Relaxed structures: amorphous SiO2/HfO2 with an oxide layer of 75% V and 25% Al

Each slab has the added oxide between SiO2 below and HfO2 above. Learned potentials melted, quenched and relaxed it. DFT then relaxed only its middle, for up to 12 steps.

A slab (Al2Hf24O114Si24V6), relaxed in r2SCAN:
170
Lattice="10.5 0 0 0 10.5 0 0 0 29" pbc="T T F"
O 7.008 1.477 5.021
O 7.602 4.289 5.055
O 7.91 9.407 5.107
O 3.692 1.853 5.222
O 3.615 4.779 5.322
O 8.846 6.849 5.28
O 2.352 7.379 5.397
O 5.194 10.15 5.426
O 0.074 8.82 5.63
O 2.514 9.981 5.724
Si 6.789 10.482 5.666
Si 7.038 2.917 5.791
Si 9.007 8.393 5.833
Si 7.943 5.652 5.927
Si 3.836 0.393 5.976
Si 3.943 3.288 5.976
Si 2.973 6.073 6.145
Si 1.629 8.667 6.118
O 6.534 6.389 6.239
O 5.534 3.272 6.332
O 1.665 5.462 6.896
O 8.116 2.613 6.957
O 2.869 3.189 7.206
O 4.109 6.675 7.151
O 8.678 5.124 7.291
O 6.96 10.434 7.287
O 8.649 8.45 7.431
O 0.127 3.354 7.51
O 3.984 0.674 7.581
Si 5.672 6.67 7.57
Si 1.584 4.051 7.674
O 1.655 8.47 7.744
Si 9.042 3.619 7.805
Si 7.398 9.168 8.207
O 6.181 8.06 8.266
O 5.913 5.393 8.539
Si 3.971 0.531 9.17
O 1.814 4.318 9.264
Si 1.558 9.066 9.251
O 8.789 3.351 9.376
O 0.2 9.951 9.36
O 8.007 9.728 9.568
O 2.895 9.897 9.558
O 5.458 0.22 9.779
O 3.461 1.916 9.835
Si 5.584 5.32 10.14
Si 9.387 10.126 10.302
O 10.397 5.885 10.351
O 1.53 7.969 10.452
O 4.71 4.046 10.617
Si 0.977 4.636 10.585
O 4.94 6.754 10.627
O 9.378 1.168 10.773
Si 9.259 2.771 10.818
O 7.029 5.218 10.823
Si 4.059 2.651 11.143
O 0.253 3.326 11.158
Si 0.825 6.844 11.34
Si 5.779 0.199 11.413
O 9.535 8.99 11.47
O 7.188 7.837 11.57
O 1.831 5.547 11.69
Si 5.54 7.749 11.776
O 5.022 9.274 11.792
O 5.06 1.597 11.88
O 8.303 3.373 11.986
O 7.245 0.232 12.055
O 2.867 2.929 12.203
Si 7.534 4.773 12.282
V 8.687 7.766 12.47
O 8.456 6.016 12.824
O 0.12 7.13 12.771
O 5.233 7.061 13.208
O 6.308 4.648 13.331
Al 7.802 0.149 13.754
O 9.03 1.541 13.8
Si 2.694 2.914 13.82
O 8.286 8.714 13.807
O 1.266 2.145 14.276
O 2.495 4.465 14.265
O 10.133 4.248 14.413
O 6.166 10.253 14.383
O 3.923 2.191 14.522
Hf 1.111 5.779 14.5
V 5.686 5.929 14.533
V 10.101 2.544 14.647
O 1.839 7.668 14.61
O 6.972 6.772 15.175
O 3.161 10.111 15.223
Hf 4.833 0.714 15.525
O 4.319 6.369 15.521
O 8.303 10.285 15.649
O 5.834 4.436 15.708
V 2.027 8.957 15.737
Hf 7.04 8.736 15.806
O 6.642 1.94 16.124
O 0.589 9.707 16.231
O 9.604 2.26 16.299
O 1.38 5.78 16.498
O 5.399 9.487 16.668
Al 8.085 1.04 16.848
V 5.736 3.35 16.958
O 4.423 1.881 17.247
O 2.471 8.237 17.225
Hf 3.461 6.16 17.33
O 4.065 4.25 17.609
O 7.479 8.147 17.704
O 9.502 0.614 18.105
O 1.855 1.365 18.069
O 6.784 3.853 18.102
O 7.011 0.44 18.218
O 9.539 4.214 18.218
O 10.146 7.562 18.208
Hf 0.134 2.441 18.27
V 3.122 2.625 18.34
Hf 0.41 9.44 18.323
O 1.629 3.818 18.467
Hf 0.505 5.668 18.455
O 4.623 7.387 18.459
Hf 5.939 9.201 18.635
O 2.308 6.309 19.111
O 1.865 9.391 19.585
Hf 8.537 7.585 19.685
O 3.774 2.449 19.773
Hf 8.18 4.178 19.797
O 7.352 5.991 19.839
Hf 3.175 8.045 19.828
Hf 8.278 0.624 19.861
O 9.98 2.268 20.109
O 7.387 2.386 20.134
O 7.32 9.215 20.118
O 9.807 9.423 20.072
O 9.96 5.9 20.191
O 4.652 9.365 20.163
O 3.53 0.641 21.839
O 8.779 0.624 21.838
O 3.53 4.135 21.832
O 8.78 4.124 21.833
O 3.529 7.643 21.835
O 8.78 7.627 21.836
O 0.809 0.634 22.034
O 6.059 0.632 22.031
O 0.809 4.131 22.034
O 6.059 4.132 22.028
O 0.807 7.636 22.035
O 6.059 7.635 22.03
Hf 4.944 2.382 22.317
Hf 10.195 2.381 22.319
Hf 4.947 5.883 22.314
Hf 10.197 5.881 22.319
Hf 4.942 9.384 22.321
Hf 10.193 9.383 22.323
Hf 2.28 0.636 23.425
Hf 7.528 0.627 23.422
Hf 2.284 4.134 23.42
Hf 7.532 4.126 23.418
Hf 2.281 7.637 23.422
Hf 7.53 7.627 23.421
O 1.134 2.386 23.85
O 3.577 2.39 23.794
O 6.383 2.38 23.845
O 8.824 2.375 23.791
O 1.139 5.886 23.845
O 3.58 5.887 23.786
O 6.386 5.88 23.842
O 8.829 5.871 23.791
O 3.575 9.388 23.796
O 6.382 9.38 23.849
O 8.824 9.372 23.797
O 1.132 9.389 23.851

A slab (Al2Hf24O114Si24V6), relaxed in r2SCAN:
170
Lattice="10.5 0 0 0 10.5 0 0 0 30" pbc="T T F"
O 0.666 5.363 5.307
O 9.705 2.914 5.389
O 4.953 0.424 5.748
O 2.442 7.147 5.677
O 10.183 0.298 5.816
O 7.594 1.298 5.827
O 0.193 8.203 5.913
O 2.316 9.972 5.914
Si 10.303 4.247 6.122
Si 0.956 6.766 6.13
Si 9.18 1.547 6.166
O 4.221 5.457 6.155
O 5.508 2.968 6.283
Si 6.073 1.426 6.43
O 6.653 5.391 6.42
O 4.506 8.368 6.375
Si 0.749 9.684 6.379
Si 3.874 9.891 6.45
O 9.153 5.271 6.581
Si 3.725 6.947 6.613
Si 5.353 4.503 6.8
O 0.578 3.699 7.444
Si 7.882 5.614 7.426
O 0.909 6.389 7.729
O 9.308 1.839 7.764
O 6.154 0.969 7.995
O 0.769 9.697 8.012
O 3.804 10.355 8.014
O 7.91 7.113 8.076
O 3.369 6.848 8.209
O 5.13 4.514 8.421
Si 10.492 2.656 8.539
O 7.689 4.542 8.647
O 1.204 1.643 8.917
Si 2.011 6.292 8.915
Si 4.909 0.551 8.964
Si 0.951 0.09 9.368
Si 6.32 4.707 9.505
O 2.221 4.825 9.621
Si 7.706 7.127 9.723
O 4.442 1.82 9.827
O 9.891 3.378 9.845
O 5.367 9.921 9.999
O 6.381 6.226 10.073
O 1.559 7.269 10.115
O 10.116 0.02 10.283
O 7.508 8.567 10.365
O 2.175 10.168 10.363
O 9.001 6.523 10.473
O 6.235 3.62 10.667
O 7.646 0.598 10.803
Si 6.679 9.81 10.909
Si 4.993 2.681 11.084
Si 2.42 4.371 11.189
Si 9.133 0.501 11.485
Si 10.087 3.384 11.459
O 3.759 3.582 11.526
O 1.188 3.467 11.701
Si 1.73 7.071 11.715
Si 2.395 9.878 11.938
O 9.527 1.982 12.037
O 2.538 5.729 12.055
Si 9.318 6.287 12.056
O 9.386 4.656 12.187
O 5.543 1.806 12.319
O 2.587 8.312 12.261
O 0.268 6.966 12.374
O 6.104 9.709 12.44
O 3.622 0.166 12.579
O 8.994 9.944 12.69
O 1.073 10.323 12.775
Si 5.142 0.403 12.999
O 8.316 7.063 13.046
Al 8.585 8.629 13.745
V 0.618 10.027 14.448
O 5.313 0.554 14.615
O 10.051 8.606 14.826
O 7.416 9.365 14.912
O 10.376 1.067 14.956
O 1.961 9.895 15.24
V 6.647 0.131 15.67
O 9.62 3.526 15.689
O 7.742 1.478 15.895
V 9.442 1.946 16.085
O 1.632 4.064 16.361
O 4.614 7.698 16.458
O 1.573 7.612 16.555
O 7.962 7.596 16.877
Hf 9.912 7.817 16.959
O 6.156 10.258 17.217
V 0.353 3.947 17.251
V 3.104 7.409 17.255
Al 6.234 7.354 17.3
O 9.96 9.748 17.339
O 10.003 5.439 17.455
O 10.257 2.113 17.598
O 6.162 5.626 17.554
O 3.128 5.762 17.75
O 3.157 8.249 18.779
O 5.75 8.216 18.855
O 8.013 1.037 19.031
O 10.395 7.378 18.961
O 1.947 1.558 19.077
O 1.019 4.127 19.137
O 4.659 3.46 19.206
O 8.217 3.766 19.175
Hf 6.371 4.763 19.208
Hf 9.712 10.343 19.196
O 8.162 9.077 19.277
Hf 6.451 10.171 19.317
O 4.393 0.385 19.503
Hf 3.165 4.953 19.548
Hf 9.658 5.333 19.64
O 1.183 9.743 19.576
V 2.662 0.221 19.863
O 7.773 6.155 19.873
O 4.912 5.914 20.157
Hf 4.471 7.838 20.446
O 9.999 1.384 20.6
Hf 8.129 2.374 20.645
O 2.506 6.505 20.605
Hf 1.076 7.915 20.642
Hf 1.075 2.624 20.718
Hf 4.713 2.236 20.818
Hf 8.264 7.823 20.816
O 6.398 1.138 20.867
O 6.371 3.644 21.172
O 2.864 3.703 21.165
O 9.88 3.849 21.172
O 9.969 6.566 21.193
O 6.305 8.874 21.156
O 2.919 9.086 21.186
O 9.829 9.16 21.17
O 2.733 1.179 21.311
O 4.601 2.635 22.845
O 8.099 2.639 22.845
O 1.107 7.888 22.832
O 4.601 7.886 22.843
O 8.1 7.888 22.836
O 1.098 2.637 22.85
O 1.106 5.163 23.034
O 4.604 5.162 23.035
O 8.104 5.166 23.033
O 1.104 10.418 23.029
O 4.605 10.414 23.042
O 8.102 10.416 23.036
Hf 2.854 4.047 23.329
Hf 6.354 4.049 23.324
Hf 9.852 4.051 23.33
Hf 2.853 9.3 23.321
Hf 6.354 9.3 23.326
Hf 9.853 9.303 23.315
Hf 1.103 1.382 24.43
Hf 4.604 1.385 24.431
Hf 8.104 1.387 24.429
Hf 1.106 6.639 24.418
Hf 4.605 6.633 24.426
Hf 8.105 6.638 24.421
O 2.85 0.237 24.849
O 9.855 0.239 24.846
O 2.853 2.679 24.805
O 6.351 2.68 24.8
O 9.847 2.683 24.807
O 6.354 5.487 24.849
O 9.855 5.494 24.848
O 2.848 7.931 24.796
O 6.357 7.928 24.798
O 9.855 7.934 24.786
O 6.356 0.237 24.857
O 2.856 5.489 24.851

A slab (Al2Hf24O114Si24V6), relaxed in r2SCAN:
170
Lattice="10.5 0 0 0 10.5 0 0 0 30" pbc="T T F"
O 9.567 7.525 5.306
O 6.724 8.22 5.284
O 1.742 6.793 5.762
O 4.538 7.1 5.805
Si 8.147 7.855 6.074
Si 5.357 8.448 6.223
Si 0.199 6.823 6.284
O 7.968 3.675 6.454
O 10.166 5.298 6.534
Si 3.17 6.574 6.534
O 4.016 9.436 6.565
O 6.979 1.038 6.746
O 5.403 3.307 6.734
O 3.407 5.007 6.785
O 7.877 6.436 6.918
O 8.493 9.266 6.856
Si 6.842 2.643 7.082
Si 8.683 5.002 7.14
O 6.141 8.973 7.58
Si 7.304 10.127 7.567
Si 4.506 4.257 7.701
O 0.11 7.643 7.686
O 3.148 7.397 7.938
Si 3.329 9.028 8.013
O 1.824 9.548 8.263
O 5.345 5.358 8.614
O 6.963 2.756 8.692
O 3.683 3.305 8.712
O 8.854 4.557 8.713
Si 0.592 8.653 8.85
O 7.638 0.006 9.094
O 9.391 1.949 9.339
O 4.172 9.455 9.329
O 10.077 9.801 9.333
Si 8.321 3.197 9.46
Si 9.034 0.416 9.776
O 0.829 7.714 10.127
Si 5.499 5.743 10.227
O 4.803 7.171 10.348
Si 3.595 3.375 10.363
Si 4.801 8.735 10.636
O 2.037 3.532 10.752
O 4.569 4.572 10.876
O 7.734 3.339 10.965
O 6.951 5.956 10.985
O 6.266 9.316 11.022
O 8.542 0.355 11.31
O 4.013 2.07 11.31
O 0.652 1.421 11.742
Si 0.271 7.809 11.651
O 9.43 6.907 11.799
O 3.863 8.986 11.904
O 6.362 1.262 11.987
Si 1.167 2.956 11.992
O 10.329 3.864 12.04
O 10.364 9.335 11.977
Si 7.174 10.271 11.956
Si 7.93 6.372 12.282
Si 7.175 2.763 12.355
O 1.655 7.57 12.501
Si 0.492 0.133 12.711
Si 4.88 1.872 12.659
O 5.751 3.223 13.024
Si 2.679 8.742 12.959
O 8.239 4.998 13.1
O 1.993 10.197 13.101
O 7.252 7.344 13.33
O 8.39 2.541 13.367
O 1.948 3.05 13.412
Si 9.366 3.872 13.351
O 7.362 9.889 13.442
O 4.452 5.798 13.738
O 4.415 0.931 13.867
O 10.193 0.408 14.088
O 3.381 8.608 14.433
O 10.288 3.943 14.639
Al 7.216 8.561 14.597
O 1.858 6.138 14.667
O 0.304 8.243 14.775
V 3.534 5.72 15.026
V 4.251 10.024 15.077
V 1.517 3.477 15.167
O 5.735 9.361 15.327
V 10.108 9.628 15.334
O 3.218 4.051 15.558
O 9.317 6.329 15.605
O 8.496 9.217 15.693
O 1.393 2.113 15.913
V 0.608 6.368 15.923
O 6.884 7.272 16.103
O 4.088 6.64 16.389
O 3.75 10.302 16.614
O 0.859 4.778 16.704
O 0.413 10.056 16.762
V 8.283 6.503 16.922
O 7.529 5.002 17.003
Al 5.501 7.154 17.191
O 0.784 7.324 17.174
O 8.419 7.903 18.195
O 5.622 8.508 18.328
O 5.559 5.973 18.539
O 9.282 3.175 18.605
O 2.343 3.324 18.632
O 9.309 5.704 18.556
O 2.36 8.627 18.645
O 9.19 0.184 18.742
O 5.821 0.49 18.67
O 2.299 0.619 18.668
O 5.768 3.379 18.693
Hf 0.699 9.854 18.73
O 2.333 5.78 18.798
Hf 0.59 4.445 18.868
Hf 7.424 9.704 18.944
Hf 3.974 9.851 18.862
Hf 7.603 4.294 18.967
Hf 3.998 4.463 19.055
O 0.284 8.257 19.999
Hf 9.294 1.761 20.127
Hf 9.156 7.063 20.09
Hf 2.183 7.21 20.115
Hf 2.265 1.937 20.181
Hf 5.773 1.88 20.169
Hf 5.673 7.171 20.216
O 7.558 2.901 20.447
O 0.513 3.007 20.361
O 4.041 8.314 20.369
O 7.412 8.302 20.423
O 4.027 3.033 20.489
O 7.478 5.685 20.515
O 7.478 0.432 20.617
O 0.54 0.481 20.558
O 4.025 0.499 20.579
O 4.089 5.733 20.649
O 0.436 5.752 20.556
O 2.244 1.611 22.271
O 5.756 1.612 22.268
O 9.249 1.618 22.268
O 2.252 6.861 22.263
O 5.747 6.863 22.266
O 9.248 6.866 22.263
O 2.25 4.331 22.459
O 5.749 4.333 22.456
O 9.249 4.338 22.463
O 2.247 9.583 22.46
O 5.748 9.585 22.465
O 9.248 9.588 22.459
Hf 0.5 5.45 22.746
Hf 3.999 5.449 22.746
Hf 7.498 5.452 22.746
Hf 0.498 0.203 22.752
Hf 3.998 0.198 22.751
Hf 7.498 0.204 22.753
Hf 2.247 8.111 23.849
Hf 9.247 8.116 23.848
Hf 2.248 2.864 23.854
Hf 5.75 2.866 23.85
Hf 9.248 2.865 23.855
Hf 5.747 8.112 23.852
O 0.496 1.57 24.229
O 4.001 1.569 24.221
O 7.503 1.571 24.228
O 0.501 6.819 24.217
O 3.999 6.817 24.221
O 7.497 6.82 24.22
O 0.5 4.013 24.278
O 3.999 4.011 24.276
O 7.496 4.014 24.275
O 0.496 9.261 24.276
O 3.995 9.259 24.279
O 7.498 9.261 24.278

A slab (Al2Hf24O114Si24V6), relaxed in r2SCAN:
170
Lattice="10.5 0 0 0 10.5 0 0 0 30" pbc="T T F"
O 8.241 4.316 5.358
O 5.349 4.508 5.49
O 0.232 5.026 5.477
O 10.277 2.437 5.879
O 2.716 5.594 5.891
O 0.695 7.567 5.948
Si 9.689 3.949 6.063
O 0.072 10.287 6.126
Si 6.854 4.629 6.173
O 8.18 1.117 6.32
Si 1.188 6.043 6.295
O 2.595 9.152 6.306
Si 3.985 4.705 6.416
O 5.634 1.477 6.539
Si 0.996 9.025 6.614
Si 9.772 1.103 6.678
O 3.477 3.138 6.655
O 6.851 6.189 6.682
O 5.046 8.304 7.119
Si 7.044 1.832 7.234
O 6.988 3.467 7.324
Si 4.295 1.884 7.352
Si 3.743 9.258 7.456
Si 5.669 6.847 7.622
O 3.729 0.395 7.669
O 9.613 4.097 7.691
O 4.532 5.652 7.666
O 0.929 5.877 7.906
O 0.747 9.041 8.225
O 9.845 1.242 8.329
O 7.288 1.22 8.73
O 4.702 2.615 8.736
Si 10.188 5.199 8.729
O 3.22 8.6 8.849
O 8.946 6.193 9.013
O 6.398 7.083 9.047
Si 8.714 1.235 9.52
Si 1.738 8.748 9.48
O 2.383 3.242 9.924
Si 7.679 6.617 9.907
Si 3.892 2.658 10.149
O 0.102 4.462 10.083
O 1.293 7.405 10.256
O 3.96 1.08 10.473
O 8.657 2.528 10.513
O 1.878 9.963 10.546
O 8.976 0.019 10.588
O 7.215 5.432 10.904
O 8.217 7.807 10.857
Si 1.328 3.912 10.97
Si 3.145 0.064 11.371
O 4.3 3.514 11.461
O 1.786 5.25 11.768
Si 1.299 6.794 11.76
O 4.155 9.393 11.886
Si 8.051 2.609 12.024
O 0.893 2.778 12.048
O 6.452 2.444 12.064
Si 9.235 0.03 12.208
Si 8.826 7.663 12.349
O 10.323 7.034 12.364
Si 7.364 5.258 12.52
O 0.285 0.211 12.57
O 2.376 7.593 12.644
O 2.67 0.889 12.687
Si 5.29 3.359 12.747
O 8.429 4.028 12.711
O 8.563 1.336 12.884
O 8.768 9.164 12.929
Si 1.193 1.477 12.971
O 5.932 4.819 13.099
O 7.908 6.624 13.19
V 3.679 8.528 13.353
O 4.772 7.478 13.747
O 4.709 2.77 14.109
O 4.747 10.031 14.442
O 0.989 1.843 14.531
O 2.415 8.93 14.768
Al 5.12 2.896 15.793
O 2.916 6.425 15.848
O 9.531 0.21 16.022
V 0.08 1.591 16.029
V 5.175 10.102 16.003
V 2.683 8.112 16.201
O 6.838 9.547 16.199
O 9.543 2.885 16.346
O 6.635 3.519 16.274
O 4.99 1.206 16.548
O 3.881 3.892 16.598
O 4.134 8.887 16.821
V 2.79 5.089 17.031
Al 7.959 2.893 17.131
O 9.007 8.417 17.145
V 8.34 9.855 17.112
O 1.259 4.509 17.188
O 1.118 1.348 17.292
O 1.405 8.245 17.252
O 7.636 1.23 17.629
O 2.918 5.774 18.63
O 7.982 3.543 18.797
O 7.727 9.685 18.931
O 2.498 2.929 19.147
O 2.384 10.043 19.138
O 10.335 10.066 19.115
Hf 6.366 1.126 19.227
O 5.406 2.949 19.227
O 10.476 2.951 19.246
O 5.287 6.479 19.193
O 7.761 6.508 19.157
O 5.247 9.905 19.18
O 0.227 6.481 19.275
Hf 1.067 8.421 19.295
Hf 1.25 1.266 19.446
Hf 1.193 4.601 19.423
Hf 6.536 4.798 19.516
Hf 6.482 8.13 19.602
O 2.639 8.013 20.524
O 7.86 1.277 20.569
Hf 3.85 2.923 20.642
Hf 9.038 3.024 20.623
Hf 3.818 6.369 20.626
Hf 9.143 6.486 20.643
Hf 3.776 9.961 20.626
Hf 9.028 10.007 20.659
O 2.606 4.743 20.914
O 2.656 1.212 20.961
O 7.858 4.732 21.011
O 7.875 8.25 21.02
O 5.145 1.16 21.07
O 10.371 1.198 21.113
O 5.163 4.707 21.098
O 10.374 4.71 21.088
O 5.121 8.196 21.133
O 10.387 8.309 21.054
O 3.994 2.969 22.769
O 9.243 2.962 22.77
O 3.993 6.464 22.769
O 9.242 6.466 22.769
O 3.992 9.963 22.768
O 9.242 9.965 22.77
O 1.273 2.963 22.965
O 6.522 2.964 22.967
O 1.271 6.46 22.966
O 6.522 6.465 22.964
O 1.269 9.962 22.966
O 6.523 9.965 22.966
Hf 5.41 1.213 23.25
Hf 0.158 1.214 23.252
Hf 0.158 4.711 23.253
Hf 5.408 4.715 23.252
Hf 0.157 8.211 23.251
Hf 5.408 8.215 23.251
Hf 2.746 2.963 24.355
Hf 7.995 2.963 24.356
Hf 2.745 6.461 24.356
Hf 7.994 6.464 24.355
Hf 2.744 9.962 24.353
Hf 7.996 9.964 24.357
O 4.042 1.215 24.721
O 9.293 1.217 24.727
O 4.042 4.717 24.728
O 9.29 4.715 24.724
O 4.043 8.213 24.726
O 9.293 8.214 24.728
O 1.601 1.213 24.779
O 6.85 1.213 24.781
O 1.599 4.712 24.782
O 6.848 4.715 24.779
O 1.601 8.212 24.776
O 6.851 8.216 24.778

A slab (Al2Hf24O114Si24V6), relaxed in r2SCAN:
170
Lattice="10.5 0 0 0 10.5 0 0 0 30" pbc="T T F"
O 6.974 1.133 5.354
O 4.211 0.313 5.535
O 9.504 0.503 5.544
O 8.792 3.213 5.544
O 1.548 0.157 5.578
Si 8.408 1.641 5.943
O 10.424 8.464 6.072
Si 5.689 0.572 6.205
O 9.564 5.928 6.192
Si 0.152 10.073 6.237
Si 2.854 0.858 6.25
O 3.076 2.492 6.325
Si 8.686 4.574 6.489
O 7.142 5.053 6.471
O 6.045 9.573 6.699
Si 9.586 7.378 6.969
O 4.683 4.481 7.088
O 8.088 7.968 7.068
O 5.433 1.809 7.241
Si 4.251 2.934 7.387
Si 5.97 5.375 7.534
O 8.391 1.663 7.577
O 5.741 6.997 7.613
Si 6.633 8.383 7.612
O 2.651 0.529 7.861
O 0.504 2.255 7.915
O 0.215 10.229 7.873
O 9.149 4.119 7.983
Si 9.465 2.589 8.379
Si 1.196 0.878 8.494
O 10.138 7.206 8.502
O 3.826 2.789 8.927
O 6.43 4.784 8.97
O 6.766 9.087 9.054
O 5.613 1.029 9.912
O 9.394 2.329 9.944
Si 10.495 7.109 10.034
O 1.159 0.959 10.108
Si 6.322 10.093 10.245
Si 4.567 2.237 10.302
O 1.525 7.479 10.483
Si 6.375 4.647 10.601
O 10.25 5.613 10.626
O 9.57 8.218 10.784
Si 0.15 1.973 10.907
O 5.174 3.6 10.915
O 7.748 10.412 10.953
O 5.247 9.252 11.137
O 0.945 3.302 11.338
O 7.638 3.996 11.341
O 6.144 6.129 11.295
O 3.701 1.635 11.572
Si 0.4 4.748 11.866
O 9.915 1.226 12.122
Si 1.795 7.219 12.077
Si 8.559 0.359 12.266
O 1.715 5.612 12.36
O 3.193 7.927 12.443
Si 9.475 8.181 12.402
Si 4.568 8.792 12.531
Si 6.698 6.68 12.744
O 8.23 7.216 12.697
O 0.483 7.794 12.916
Al 8.079 4.245 12.983
O 9.779 4.49 12.975
O 7.474 1.186 13.09
Si 3.892 1.265 13.147
O 9.061 9.575 13.091
O 5.675 7.84 13.27
O 4.216 10.17 13.337
O 6.933 5.401 13.701
O 5.142 2.093 13.814
O 2.58 1.664 14.031
Si 6.653 1.815 14.288
O 7.509 3.207 14.535
O 0.351 2.95 15.098
O 9.289 5.492 15.447
O 6.665 0.789 15.534
V 1.669 2.203 15.481
O 0.673 0.465 15.573
V 7.76 4.583 15.869
O 10.147 8.298 15.923
O 2.68 3.641 16.01
O 2.354 8.968 16.174
O 6.641 5.705 16.448
V 9.981 6.659 16.531
V 0.773 9.587 16.455
O 7.237 8.801 16.711
V 6.853 10.389 17.02
O 8.14 3.72 17.144
O 0.854 6.21 17.325
O 5.003 7.595 17.275
O 2.05 1.78 17.379
Al 6.688 7.202 17.439
O 4.798 3.05 17.451
O 8.284 0.631 17.591
V 3.227 3.26 17.622
O 8.665 6.721 17.638
Hf 3.682 8.84 17.637
O 5.12 10.473 17.558
O 0.704 9.983 18.117
O 2.812 4.553 18.837
O 2.895 7.608 19.125
O 6.912 7.21 19.259
O 3.337 10.112 19.271
Hf 1.606 0.963 19.395
O 10.248 1.909 19.396
O 3.36 2.135 19.413
O 10.279 4.861 19.395
O 6.758 10.053 19.359
O 6.681 2.142 19.456
Hf 1.502 6.053 19.522
O 10.364 7.42 19.514
Hf 8.384 0.982 19.595
Hf 5.059 0.789 19.671
Hf 8.707 6.232 19.684
O 8.84 9.92 20.728
Hf 10.287 3.419 20.835
O 5.001 4.584 20.758
O 8.232 4.628 20.781
Hf 6.628 8.544 20.825
O 1.437 9.953 20.831
Hf 3.296 3.59 20.878
Hf 3.275 8.656 20.877
Hf 6.595 3.488 20.961
Hf 10.383 8.738 20.985
O 1.59 4.703 21.096
O 5.004 9.895 21.111
O 1.504 2.149 21.237
O 4.97 7.451 21.333
O 4.967 2.068 21.39
O 8.538 2.157 21.352
O 1.616 7.353 21.363
O 8.48 7.396 21.357
O 3.252 3.272 23.003
O 6.763 3.27 23.006
O 10.26 3.272 23.006
O 3.255 8.52 22.998
O 6.764 8.52 23
O 10.258 8.521 22.999
O 3.254 0.743 23.198
O 6.76 0.743 23.196
O 10.256 0.744 23.201
O 3.258 5.992 23.199
O 6.756 5.991 23.195
O 10.255 5.991 23.199
Hf 1.506 1.859 23.49
Hf 5.007 1.857 23.483
Hf 8.508 1.861 23.488
Hf 1.506 7.106 23.481
Hf 5.008 7.107 23.483
Hf 8.507 7.108 23.481
Hf 3.255 4.521 24.59
Hf 6.756 4.523 24.589
Hf 10.256 4.521 24.592
Hf 3.255 9.768 24.585
Hf 6.759 9.772 24.585
Hf 10.256 9.768 24.587
O 1.505 0.414 25.016
O 5.007 0.416 25.008
O 8.506 0.418 25.015
O 1.508 3.225 24.966
O 5.003 3.226 24.954
O 8.511 3.226 24.965
O 1.505 5.668 25.013
O 5.008 5.668 25.016
O 8.503 5.67 25.013
O 1.509 8.472 24.955
O 5.008 8.475 24.954
O 8.51 8.475 24.956
